Relaxed structures from a DFT study of Sb on Si's site at the I3 (T2) stacking fault on (0001) in Si (P63/mmc)

They can include metastable forms, forms that only their symmetry keeps from distorting, and reference structures, such as a clean host or a free molecule. Many lattices were held, and may come from another functional. Learned potentials proposed many of the starting structures, and made any amorphous part.

A periodic cell with the fault and a point defect at one site (1 Sb and 239 Si atoms, charge +1), relaxed in r2SCAN:
240
Lattice="11.487 -6.632 0 0 13.264 0 0 0 31.6319" pbc="T T T"
Si 9.568 -3.315 0.014
Si 0 -0.001 0.01
Si 7.659 -0.001 0.01
Si 11.483 0.003 0.014
Si 9.578 3.317 0.014
Si 3.83 6.633 0.01
Si 7.663 6.635 0.013
Si 1.913 9.942 0.014
Si 5.745 9.942 0.013
Si 3.829 -0.189 2.325
Si 1.751 3.411 2.326
Si 5.907 3.411 2.325
Si 9.549 -3.309 2.383
Si 7.661 -0.002 2.377
Si 11.468 0.015 2.383
Si 9.595 3.323 2.383
Si 3.83 6.635 2.378
Si 7.677 6.648 2.382
Si 11.485 6.63 2.378
Si 1.909 9.924 2.383
Si 5.748 9.924 2.383
Si 7.658 -4.422 3.197
Si 11.44 -4.431 3.201
Si 5.776 -1.142 3.201
Si 9.57 -1.105 3.195
Sb 3.829 2.211 3.203
Si 7.706 2.201 3.201
Si 9.576 5.527 3.195
Si 1.9 5.574 3.201
Si 5.76 5.573 3.201
Si 0 8.842 3.198
Si 3.829 8.841 3.195
Si 1.883 12.122 3.201
Si 7.658 -4.421 5.565
Si 11.479 -4.425 5.57
Si 5.75 -1.111 5.57
Si 9.573 -1.106 5.564
Si 7.666 2.207 5.57
Si 1.914 5.537 5.57
Si 5.745 5.536 5.57
Si 9.572 5.526 5.564
Si 0 8.843 5.565
Si 3.829 8.845 5.564
Si 1.908 12.153 5.57
Si 3.829 2.211 5.771
Si 9.568 -3.314 6.37
Si 3.829 -0.041 6.398
Si 7.662 -0.003 6.371
Si 11.482 0.003 6.371
Si 1.879 3.337 6.398
Si 5.779 3.337 6.398
Si 9.576 3.318 6.371
Si 3.829 6.637 6.372
Si 7.663 6.635 6.37
Si 11.483 6.63 6.372
Si 1.914 9.943 6.37
Si 5.744 9.943 6.37
Si 9.57 -3.315 8.739
Si 0 0.001 8.74
Si 7.657 0 8.74
Si 11.484 0.001 8.739
Si 9.575 3.318 8.739
Si 3.829 6.632 8.74
Si 7.66 6.633 8.739
Si 1.914 9.946 8.739
Si 5.743 9.946 8.738
Si 3.829 -0.012 8.763
Si 1.903 3.323 8.763
Si 5.754 3.323 8.763
Si 7.658 -4.421 9.537
Si 11.479 -4.423 9.545
Si 5.75 -1.111 9.544
Si 9.572 -1.105 9.538
Si 3.829 2.211 9.535
Si 7.666 2.209 9.544
Si 1.913 5.536 9.545
Si 5.746 5.536 9.545
Si 9.573 5.527 9.538
Si 0 8.843 9.537
Si 3.829 8.843 9.538
Si 1.908 12.153 9.545
Si 7.658 -4.421 11.907
Si 11.484 -4.422 11.913
Si 5.746 -1.107 11.912
Si 9.573 -1.105 11.908
Si 3.829 2.211 11.907
Si 7.661 2.21 11.912
Si 1.914 5.53 11.913
Si 5.744 5.53 11.913
Si 9.572 5.527 11.908
Si 0 8.843 11.907
Si 3.829 8.843 11.908
Si 1.912 12.157 11.913
Si 9.57 -3.315 12.702
Si 3.829 0 12.698
Si 7.659 0 12.703
Si 11.485 0.001 12.702
Si 1.914 3.317 12.699
Si 5.744 3.317 12.699
Si 9.574 3.317 12.701
Si 3.829 6.634 12.703
Si 7.659 6.634 12.701
Si 11.485 6.632 12.703
Si 1.914 9.947 12.702
Si 5.743 9.947 12.701
Si 3.829 0 15.048
Si 1.915 3.316 15.049
Si 5.744 3.316 15.049
Si 5.744 -3.316 15.051
Si 9.572 -3.315 15.051
Si 0 0 15.052
Si 7.659 0 15.052
Si 9.573 3.317 15.051
Si 0 6.633 15.051
Si 3.829 6.633 15.052
Si 7.659 6.633 15.051
Si 1.915 9.948 15.051
Si 9.572 -5.526 15.842
Si 3.829 -2.21 15.84
Si 7.658 -2.21 15.842
Si 1.915 1.106 15.84
Si 5.743 1.106 15.84
Si 9.573 1.106 15.842
Si 0 4.421 15.841
Si 3.829 4.421 15.84
Si 7.658 4.422 15.841
Si 1.914 7.737 15.842
Si 5.744 7.738 15.842
Si 0 11.053 15.842
Si 9.573 -5.527 18.213
Si 3.829 -2.21 18.211
Si 7.658 -2.211 18.212
Si 1.915 1.105 18.211
Si 5.744 1.105 18.211
Si 9.573 1.105 18.213
Si 0.001 4.421 18.211
Si 3.829 4.421 18.211
Si 7.658 4.421 18.211
Si 1.915 7.737 18.213
Si 5.744 7.737 18.213
Si 0 11.054 18.213
Si 5.744 -3.316 19.003
Si 9.573 -3.316 19.003
Si 0.001 0.001 19.003
Si 3.83 0 19.002
Si 7.658 0 19.003
Si 1.915 3.316 19.003
Si 5.744 3.316 19.003
Si 9.573 3.316 19.003
Si 0.001 6.632 19.003
Si 3.83 6.632 19.003
Si 7.658 6.632 19.003
Si 1.915 9.949 19.003
Si 5.744 -3.316 21.352
Si 9.573 -3.317 21.352
Si 0.001 0 21.353
Si 3.829 0 21.352
Si 7.658 0 21.353
Si 1.915 3.315 21.353
Si 5.743 3.315 21.353
Si 9.572 3.315 21.352
Si 0.001 6.631 21.352
Si 3.829 6.631 21.353
Si 7.658 6.631 21.352
Si 1.915 9.948 21.352
Si 7.658 -4.422 22.142
Si 1.916 -1.105 22.144
Si 5.743 -1.105 22.144
Si 9.573 -1.106 22.142
Si 0.001 2.211 22.145
Si 3.829 2.21 22.145
Si 7.658 2.211 22.144
Si 1.915 5.526 22.145
Si 5.744 5.526 22.145
Si 9.573 5.526 22.142
Si 0 8.843 22.142
Si 3.829 8.842 22.142
Si 7.659 -4.422 24.51
Si 1.916 -1.106 24.514
Si 5.743 -1.106 24.514
Si 9.573 -1.106 24.51
Si 0.001 2.211 24.514
Si 3.83 2.21 24.515
Si 7.658 2.211 24.514
Si 1.915 5.525 24.514
Si 5.744 5.525 24.514
Si 9.573 5.526 24.51
Si 0.001 8.842 24.511
Si 3.83 8.842 24.51
Si 9.572 -3.316 25.307
Si 0 -0.001 25.306
Si 3.829 0 25.313
Si 7.659 -0.001 25.306
Si 1.916 3.315 25.313
Si 5.743 3.315 25.313
Si 9.574 3.316 25.307
Si -0.001 6.632 25.307
Si 3.829 6.633 25.306
Si 7.659 6.632 25.307
Si 1.915 9.947 25.307
Si 5.744 9.946 25.307
Si 9.571 -3.315 27.673
Si 3.829 -0.001 27.682
Si 7.661 -0.003 27.672
Si 11.485 0.001 27.674
Si 1.914 3.316 27.682
Si 5.744 3.316 27.682
Si 9.575 3.317 27.673
Si 3.829 6.635 27.672
Si 7.661 6.633 27.673
Si 11.484 6.63 27.673
Si 1.914 9.944 27.674
Si 5.744 9.944 27.673
Si 7.659 -4.422 28.473
Si 11.483 -4.424 28.467
Si 5.748 -1.109 28.466
Si 9.574 -1.106 28.474
Si 3.83 2.21 28.485
Si 7.663 2.208 28.467
Si 1.915 5.532 28.467
Si 5.745 5.532 28.467
Si 9.572 5.526 28.475
Si 0 8.842 28.473
Si 3.83 8.844 28.474
Si 1.911 12.155 28.467
Si 7.659 -4.422 30.841
Si 11.473 -4.427 30.832
Si 5.756 -1.117 30.832
Si 9.574 -1.106 30.843
Si 7.673 2.205 30.832
Si 1.912 5.543 30.832
Si 5.747 5.543 30.832
Si 9.573 5.526 30.843
Si 0 8.842 30.841
Si 3.829 8.844 30.843
Si 1.903 12.148 30.833
Si 3.829 2.211 30.863
Si 3.83 -0.022 31.606
Si 1.895 3.328 31.606
Si 5.763 3.327 31.606

A periodic cell with the fault and a point defect at one site (1 Sb and 239 Si atoms, charge +1), relaxed in r2SCAN:
240
Lattice="11.487 -6.632 0 0 13.264 0 0 0 31.6319" pbc="T T T"
Si 5.745 -3.317 0.026
Si 9.54 -3.28 0.033
Sb 0 0 0.035
Si 3.876 0.009 0.033
Si 7.658 0 0.029
Si 5.742 3.315 0.026
Si 9.557 3.269 0.033
Si 1.947 3.352 0.033
Si 0.001 6.633 0.027
Si 3.829 6.632 0.029
Si 7.61 6.642 0.033
Si 1.929 9.901 0.033
Si 5.742 -3.315 2.395
Si 9.565 -3.311 2.402
Si 3.837 0.004 2.401
Si 7.658 0 2.397
Si 1.922 3.321 2.401
Si 5.745 3.317 2.395
Si 9.572 3.307 2.401
Si 0 6.63 2.396
Si 3.829 6.632 2.397
Si 7.65 6.636 2.401
Si 1.915 9.939 2.401
Si 0 0 2.602
Si 7.654 -4.419 3.203
Si 1.95 -1.126 3.229
Si 5.748 -1.107 3.202
Si 9.572 -1.101 3.202
Si 3.834 2.213 3.203
Si 7.655 2.208 3.202
Si 0 2.251 3.229
Si 1.916 5.531 3.202
Si 5.74 5.525 3.202
Si 9.537 5.506 3.23
Si 0 8.837 3.203
Si 3.833 8.84 3.202
Si 7.659 -4.421 5.572
Si 1.926 -1.112 5.594
Si 5.746 -1.106 5.571
Si 9.573 -1.102 5.571
Si 0 2.224 5.594
Si 3.829 2.211 5.572
Si 7.656 2.21 5.571
Si 1.915 5.529 5.571
Si 5.742 5.526 5.571
Si 9.562 5.52 5.594
Si 0.001 8.843 5.572
Si 3.832 8.842 5.571
Si 5.744 -3.316 6.37
Si 9.567 -3.31 6.377
Si 0 0 6.367
Si 3.837 0.003 6.377
Si 7.658 0 6.37
Si 1.921 3.322 6.377
Si 5.744 3.316 6.37
Si 9.571 3.307 6.377
Si 0.001 6.632 6.37
Si 3.83 6.632 6.37
Si 7.65 6.635 6.377
Si 1.917 9.94 6.377
Si 5.744 -3.315 8.738
Si 9.57 -3.314 8.743
Si 0.001 0.001 8.737
Si 3.832 0.002 8.743
Si 7.659 0.001 8.738
Si 1.918 3.318 8.743
Si 5.744 3.317 8.738
Si 9.573 3.313 8.743
Si 0.001 6.632 8.738
Si 3.83 6.632 8.737
Si 7.656 6.634 8.743
Si 1.915 9.945 8.743
Si 7.657 -4.42 9.538
Si 1.916 -1.105 9.533
Si 5.746 -1.105 9.536
Si 9.573 -1.103 9.537
Si 0.001 2.212 9.533
Si 3.831 2.212 9.538
Si 7.657 2.21 9.536
Si 1.916 5.529 9.536
Si 5.743 5.527 9.536
Si 9.573 5.527 9.533
Si 0.001 8.841 9.538
Si 3.831 8.842 9.536
Si 7.658 -4.42 11.906
Si 1.915 -1.105 11.902
Si 5.745 -1.105 11.905
Si 9.573 -1.104 11.906
Si 0.001 2.212 11.903
Si 3.83 2.212 11.906
Si 7.658 2.211 11.905
Si 1.915 5.528 11.905
Si 5.743 5.527 11.905
Si 9.573 5.527 11.902
Si 0.001 8.843 11.906
Si 3.83 8.843 11.905
Si 5.744 -3.315 12.698
Si 9.573 -3.315 12.696
Si 0.001 0.001 12.694
Si 3.829 0 12.695
Si 7.658 0.001 12.697
Si 1.915 3.317 12.696
Si 5.744 3.317 12.698
Si 9.573 3.317 12.695
Si 0 6.633 12.698
Si 3.829 6.633 12.697
Si 7.659 6.632 12.695
Si 1.915 9.949 12.695
Si 5.745 -3.315 15.047
Si 9.574 -3.315 15.045
Si 0.001 0.001 15.044
Si 3.829 0.001 15.045
Si 7.659 0.001 15.046
Si 1.915 3.317 15.045
Si 5.744 3.317 15.047
Si 9.573 3.317 15.045
Si 0.001 6.633 15.047
Si 3.83 6.633 15.046
Si 7.659 6.633 15.045
Si 1.915 9.949 15.045
Si 9.573 -5.526 15.836
Si 3.829 -2.21 15.836
Si 7.659 -2.21 15.837
Si 1.915 1.106 15.836
Si 5.744 1.105 15.837
Si 9.573 1.107 15.837
Si 0.001 4.422 15.837
Si 3.829 4.422 15.837
Si 7.659 4.422 15.836
Si 1.915 7.739 15.836
Si 5.745 7.737 15.837
Si 0.001 11.054 15.836
Si 9.573 -5.526 18.207
Si 3.829 -2.21 18.207
Si 7.659 -2.211 18.207
Si 1.915 1.105 18.207
Si 5.743 1.105 18.207
Si 9.573 1.107 18.207
Si 0 4.421 18.207
Si 3.828 4.421 18.207
Si 7.658 4.422 18.207
Si 1.915 7.739 18.207
Si 5.744 7.737 18.207
Si 0 11.054 18.207
Si 5.744 -3.316 18.996
Si 9.574 -3.316 18.999
Si 0.001 0.001 19
Si 3.829 0 18.999
Si 7.659 0.001 18.997
Si 1.914 3.316 18.999
Si 5.744 3.316 18.996
Si 9.573 3.318 18.999
Si 0 6.633 18.997
Si 3.829 6.632 18.997
Si 7.659 6.632 18.999
Si 1.915 9.949 18.999
Si 5.743 -3.316 21.345
Si 9.573 -3.317 21.349
Si 0 0 21.35
Si 3.828 -0.001 21.349
Si 7.658 0 21.346
Si 1.913 3.315 21.349
Si 5.743 3.316 21.345
Si 9.572 3.317 21.349
Si 0 6.631 21.345
Si 3.829 6.632 21.346
Si 7.658 6.631 21.349
Si 1.914 9.949 21.349
Si 7.657 -4.421 22.137
Si 1.913 -1.105 22.143
Si 5.744 -1.106 22.137
Si 9.572 -1.105 22.137
Si 0 2.21 22.144
Si 3.83 2.211 22.136
Si 7.657 2.21 22.137
Si 1.914 5.527 22.137
Si 5.743 5.526 22.137
Si 9.573 5.527 22.144
Si 0 8.842 22.137
Si 3.829 8.842 22.137
Si 7.655 -4.42 24.505
Si 1.915 -1.106 24.515
Si 5.746 -1.107 24.506
Si 9.573 -1.103 24.506
Si 0 2.211 24.515
Si 3.833 2.212 24.504
Si 7.656 2.209 24.506
Si 1.915 5.529 24.506
Si 5.741 5.525 24.506
Si 9.572 5.526 24.515
Si 0 8.838 24.505
Si 3.831 8.841 24.506
Si 5.742 -3.316 25.307
Si 9.568 -3.313 25.299
Si 0 0 25.317
Si 3.834 0.002 25.298
Si 7.658 -0.001 25.305
Si 1.919 3.319 25.299
Si 5.745 3.316 25.307
Si 9.572 3.31 25.299
Si 0 6.63 25.307
Si 3.829 6.632 25.305
Si 7.653 6.634 25.299
Si 1.915 9.942 25.298
Si 5.742 -3.316 27.675
Si 9.56 -3.306 27.664
Si 0 -0.001 27.695
Si 3.844 0.005 27.663
Si 7.658 -0.001 27.673
Si 1.927 3.325 27.664
Si 5.745 3.316 27.675
Si 9.57 3.3 27.664
Si 0 6.63 27.675
Si 3.829 6.632 27.673
Si 7.643 6.637 27.664
Si 1.917 9.932 27.663
Si 1.934 -1.117 28.437
Si 0 2.233 28.438
Si 9.553 5.515 28.438
Si 7.656 -4.421 28.473
Si 5.748 -1.107 28.477
Si 9.571 -1.101 28.477
Si 3.831 2.211 28.473
Si 7.655 2.206 28.477
Si 1.916 5.531 28.477
Si 5.738 5.525 28.477
Si 0 8.84 28.473
Si 3.832 8.839 28.477
Si 7.655 -4.42 30.841
Si 2.078 -1.2 30.789
Si 5.767 -1.113 30.846
Si 9.568 -1.082 30.846
Si 3.832 2.212 30.841
Si 7.64 2.194 30.846
Si 0 2.399 30.789
Si 9.409 5.432 30.789
Si 5.721 5.519 30.846
Si 1.921 5.55 30.846
Si 0 8.839 30.841
Si 3.847 8.826 30.846
